Relaxed structures: I4/mmm Sr2ZnN2(001) on Pbca ZnAs(010)

6 cells of Sr2ZnN2(001) on 2 of ZnAs(010), with [010] along [001]; the film is strained by −1.8% and −2.0% in the plane and +1.0% along its normal. The learned potential PET-MAD placed the film on the substrate, for up to three pairs of terminations. DFT then relaxed up to 6 Å on each side of the interface, with the rest of the substrate held and the rest of the film rigid, and the same atoms of each slab alone.

The interface (56 As, 48 N, 48 Sr and 80 Zn atoms), relaxed in r2SCAN+rVV10:
232
Lattice="0 7.5307 0 -11.3219 0 0 0 0 64" pbc="T T F"
As -9.291 0.744 7.235
As -3.63 0.744 7.235
As -6.458 3.019 7.235
As -0.797 3.019 7.235
Zn -8.083 4.708 7.923
Zn -2.422 4.708 7.923
Zn -10.914 6.588 7.917
Zn -5.253 6.588 7.917
As -10.535 4.324 8.578
As -4.874 4.324 8.578
As -7.705 6.973 8.577
As -2.044 6.973 8.577
Zn -5.723 1.324 8.87
Zn -0.062 1.324 8.87
Zn -8.55 2.435 8.87
Zn -2.889 2.435 8.87
Zn -5.845 4.753 10.802
Zn -0.184 4.753 10.802
Zn -8.674 6.544 10.804
Zn -3.013 6.544 10.804
As -10.53 0.77 11.111
As -4.869 0.77 11.111
As -7.699 2.996 11.112
As -2.038 2.996 11.112
As -9.269 4.53 12.154
As -3.608 4.53 12.154
As -6.438 6.766 12.154
As -0.777 6.766 12.154
Zn -8.271 1.005 12.457
Zn -2.61 1.005 12.457
Zn -11.102 2.761 12.457
Zn -5.441 2.761 12.457
Zn -8.271 4.77 14.392
Zn -2.61 4.77 14.392
Zn -11.102 6.526 14.392
Zn -5.441 6.526 14.392
As -9.269 0.765 14.694
As -3.608 0.765 14.694
As -6.438 3.001 14.694
As -0.777 3.001 14.694
As -10.545 4.53 15.762
As -4.884 4.53 15.762
As -7.714 6.766 15.762
As -2.053 6.766 15.762
Zn -5.881 1.005 16.064
Zn -0.22 1.005 16.064
Zn -8.712 2.761 16.064
Zn -3.051 2.761 16.064
Zn -5.881 4.77 17.999
Zn -0.22 4.77 17.999
Zn -8.712 6.526 17.999
Zn -3.051 6.526 17.999
As -10.545 0.765 18.301
As -4.884 0.765 18.301
As -7.714 3.001 18.301
As -2.053 3.001 18.301
As -9.269 4.53 19.369
As -3.608 4.53 19.369
As -6.438 6.766 19.369
As -0.777 6.766 19.369
Zn -8.271 1.005 19.671
Zn -2.61 1.005 19.671
Zn -11.102 2.761 19.671
Zn -5.441 2.761 19.671
Zn -8.271 4.77 21.606
Zn -2.61 4.77 21.606
Zn -11.102 6.526 21.606
Zn -5.441 6.526 21.606
As -9.269 0.765 21.909
As -3.608 0.765 21.909
As -6.438 3.001 21.909
As -0.777 3.001 21.909
As -10.545 4.53 22.976
As -4.884 4.53 22.976
As -7.714 6.766 22.976
As -2.053 6.766 22.976
Zn -5.881 1.005 23.279
Zn -0.22 1.005 23.279
Zn -8.712 2.761 23.279
Zn -3.051 2.761 23.279
Zn -5.881 4.77 25.214
Zn -0.22 4.77 25.214
Zn -8.712 6.526 25.214
Zn -3.051 6.526 25.214
As -10.545 0.765 25.516
As -4.884 0.765 25.516
As -7.714 3.001 25.516
As -2.053 3.001 25.516
As -3.626 4.532 26.532
As -9.261 4.535 26.589
As -6.468 6.787 26.556
As -0.778 6.771 26.596
Zn -11.086 2.791 26.807
Zn -8.309 1.039 26.942
Zn -2.659 0.99 26.891
Zn -5.472 2.762 26.903
Zn -2.703 5.071 28.723
Zn -11.07 6.343 28.818
Zn -5.624 6.35 28.796
As -0.77 3.225 29.006
Zn -8.461 4.538 28.959
As -6.454 3.117 29.133
As -3.704 0.597 29.165
As -9.268 0.676 29.252
Zn -0.482 1.001 29.768
Zn -3.14 2.824 29.791
Zn -6.1 1.004 30.158
As -10.496 4.485 30.344
As -4.824 4.528 30.266
As -7.674 6.66 30.308
As -2.042 6.771 30.356
Zn -9.606 2.112 31.253
Sr -7.499 4.087 32.899
Sr -3.849 0.083 33.062
N -9.542 1.987 33.098
Sr -0.205 7.502 33.106
Sr -3.896 3.898 33.246
Sr -0.219 3.946 33.223
Sr -7.602 0.083 33.278
N -1.969 1.947 33.527
N -5.832 2.062 33.461
N -9.543 5.75 33.611
N -2.032 5.739 33.608
N -5.734 5.815 33.588
Zn -9.536 2.072 34.978
Zn -5.781 2.016 35.284
Zn -1.992 1.994 35.337
Zn -9.537 5.763 35.402
Zn -5.742 5.806 35.385
Zn -2.014 5.784 35.402
N -9.534 2.036 36.787
N -5.766 2.03 37.118
N -1.98 2.033 37.166
N -9.531 5.796 37.226
N -5.771 5.798 37.202
N -1.973 5.802 37.215
Sr -7.645 0.143 37.325
Sr -0.099 0.144 37.308
Sr -3.876 0.153 37.34
Sr -7.638 3.919 37.288
Sr -0.106 3.918 37.326
Sr -3.874 3.908 37.354
Sr -9.534 2.031 39.7
Sr -5.76 2.031 39.7
Sr -1.986 2.031 39.7
Sr -9.534 5.797 39.7
Sr -5.76 5.797 39.7
Sr -1.986 5.797 39.7
N -7.647 0.149 39.914
N -3.873 0.149 39.914
N -0.099 0.149 39.914
N -7.647 3.914 39.914
N -3.873 3.914 39.914
N -0.099 3.914 39.914
Zn -7.647 0.149 41.743
Zn -3.873 0.149 41.743
Zn -0.099 0.149 41.743
Zn -7.647 3.914 41.743
Zn -3.873 3.914 41.743
Zn -0.099 3.914 41.743
N -7.647 0.149 43.572
N -3.873 0.149 43.572
N -0.099 0.149 43.572
N -7.647 3.914 43.572
N -3.873 3.914 43.572
N -0.099 3.914 43.572
Sr -9.534 2.032 43.786
Sr -5.76 2.032 43.786
Sr -1.986 2.032 43.786
Sr -9.534 5.797 43.786
Sr -5.76 5.797 43.786
Sr -1.986 5.797 43.786
Sr -7.647 0.149 46.158
Sr -3.873 0.149 46.158
Sr -0.099 0.149 46.158
Sr -7.647 3.914 46.158
Sr -3.873 3.914 46.158
Sr -0.099 3.914 46.158
N -9.534 2.031 46.372
N -5.76 2.031 46.372
N -1.986 2.031 46.372
N -9.534 5.797 46.372
N -5.76 5.797 46.372
N -1.986 5.797 46.372
Zn -9.534 2.031 48.201
Zn -5.76 2.031 48.201
Zn -1.986 2.031 48.201
Zn -9.534 5.797 48.201
Zn -5.76 5.797 48.201
Zn -1.986 5.797 48.201
N -9.534 2.031 50.029
N -5.76 2.031 50.029
N -1.986 2.031 50.029
N -9.534 5.797 50.029
N -5.76 5.797 50.029
N -1.986 5.797 50.029
Sr -7.647 0.149 50.244
Sr -3.873 0.149 50.244
Sr -0.099 0.149 50.244
Sr -7.647 3.914 50.244
Sr -3.873 3.914 50.244
Sr -0.099 3.914 50.244
Sr -9.538 2.031 52.611
Sr -5.764 2.031 52.611
Sr -1.99 2.031 52.611
Sr -9.538 5.797 52.611
Sr -5.764 5.797 52.611
Sr -1.99 5.797 52.611
N -7.649 0.148 52.805
N -3.875 0.148 52.805
N -0.101 0.148 52.805
N -7.649 3.914 52.805
N -3.875 3.914 52.805
N -0.101 3.914 52.805
Zn -7.646 0.15 54.629
Zn -3.873 0.15 54.629
Zn -0.099 0.15 54.629
Zn -7.646 3.916 54.629
Zn -3.873 3.916 54.629
Zn -0.099 3.916 54.629
N -7.645 0.148 56.448
N -3.871 0.148 56.448
N -0.097 0.148 56.448
N -7.645 3.914 56.448
N -3.871 3.914 56.448
N -0.097 3.914 56.448
Sr -9.53 2.033 56.77
Sr -5.756 2.033 56.77
Sr -1.982 2.033 56.77
Sr -9.53 5.799 56.77
Sr -5.756 5.799 56.77
Sr -1.982 5.799 56.77

The strained slab of I4/mmm Sr2ZnN2(001) alone (48 N, 48 Sr and 24 Zn atoms), relaxed in r2SCAN+rVV10:
120
Lattice="0 7.5307 0 -11.3219 0 0 0 0 38.4" pbc="T T F"
Sr -7.64 0.167 7.448
Sr -3.866 0.167 7.449
Sr -0.092 0.167 7.449
Sr -7.641 3.932 7.449
Sr -3.867 3.932 7.449
Sr -0.093 3.932 7.449
N -9.53 2.048 7.708
N -5.756 2.048 7.708
N -1.982 2.048 7.708
N -9.53 5.814 7.708
N -5.756 5.814 7.708
N -1.982 5.814 7.708
Zn -9.527 2.049 9.533
Zn -5.753 2.049 9.532
Zn -1.979 2.049 9.533
Zn -9.527 5.815 9.533
Zn -5.753 5.815 9.533
Zn -1.979 5.815 9.532
N -9.526 2.049 11.354
N -5.752 2.05 11.354
N -1.978 2.05 11.354
N -9.525 5.815 11.354
N -5.751 5.815 11.354
N -1.978 5.815 11.354
Sr -7.638 0.166 11.574
Sr -3.864 0.167 11.574
Sr -0.09 0.166 11.574
Sr -7.638 3.932 11.574
Sr -3.864 3.932 11.574
Sr -0.09 3.932 11.574
Sr -9.525 2.049 13.927
Sr -5.751 2.049 13.927
Sr -1.977 2.049 13.927
Sr -9.525 5.814 13.927
Sr -5.751 5.814 13.927
Sr -1.977 5.814 13.927
N -7.638 0.166 14.141
N -3.864 0.166 14.141
N -0.09 0.166 14.141
N -7.638 3.932 14.141
N -3.864 3.932 14.141
N -0.09 3.932 14.141
Zn -7.638 0.167 15.97
Zn -3.864 0.167 15.97
Zn -0.09 0.167 15.97
Zn -7.638 3.932 15.97
Zn -3.864 3.932 15.97
Zn -0.09 3.932 15.97
N -7.638 0.166 17.798
N -3.864 0.166 17.798
N -0.09 0.166 17.798
N -7.638 3.932 17.798
N -3.864 3.932 17.798
N -0.09 3.932 17.798
Sr -9.525 2.049 18.013
Sr -5.751 2.049 18.013
Sr -1.977 2.049 18.013
Sr -9.525 5.814 18.013
Sr -5.751 5.814 18.013
Sr -1.977 5.814 18.013
Sr -7.638 0.166 20.384
Sr -3.864 0.166 20.384
Sr -0.09 0.166 20.384
Sr -7.638 3.932 20.384
Sr -3.864 3.932 20.384
Sr -0.09 3.932 20.384
N -9.525 2.049 20.599
N -5.751 2.049 20.599
N -1.977 2.049 20.599
N -9.525 5.814 20.599
N -5.751 5.814 20.599
N -1.977 5.814 20.599
Zn -9.525 2.049 22.427
Zn -5.751 2.049 22.427
Zn -1.977 2.049 22.427
Zn -9.525 5.814 22.427
Zn -5.751 5.814 22.427
Zn -1.977 5.814 22.427
N -9.525 2.049 24.256
N -5.751 2.049 24.256
N -1.977 2.049 24.256
N -9.525 5.814 24.256
N -5.751 5.814 24.256
N -1.977 5.814 24.256
Sr -7.638 0.167 24.471
Sr -3.864 0.167 24.471
Sr -0.09 0.167 24.471
Sr -7.638 3.932 24.471
Sr -3.864 3.932 24.471
Sr -0.09 3.932 24.471
Sr -9.529 2.049 26.837
Sr -5.755 2.049 26.837
Sr -1.981 2.049 26.837
Sr -9.529 5.814 26.837
Sr -5.755 5.814 26.837
Sr -1.981 5.814 26.837
N -7.64 0.166 27.031
N -3.866 0.166 27.031
N -0.093 0.166 27.031
N -7.64 3.931 27.031
N -3.866 3.931 27.031
N -0.093 3.931 27.031
Zn -7.638 0.168 28.855
Zn -3.864 0.168 28.855
Zn -0.09 0.168 28.855
Zn -7.638 3.933 28.855
Zn -3.864 3.933 28.855
Zn -0.09 3.933 28.855
N -7.636 0.166 30.675
N -3.862 0.166 30.675
N -0.088 0.166 30.675
N -7.636 3.931 30.675
N -3.862 3.931 30.675
N -0.088 3.931 30.675
Sr -9.521 2.051 30.996
Sr -5.747 2.051 30.996
Sr -1.973 2.051 30.996
Sr -9.521 5.816 30.996
Sr -5.747 5.816 30.996
Sr -1.973 5.816 30.996
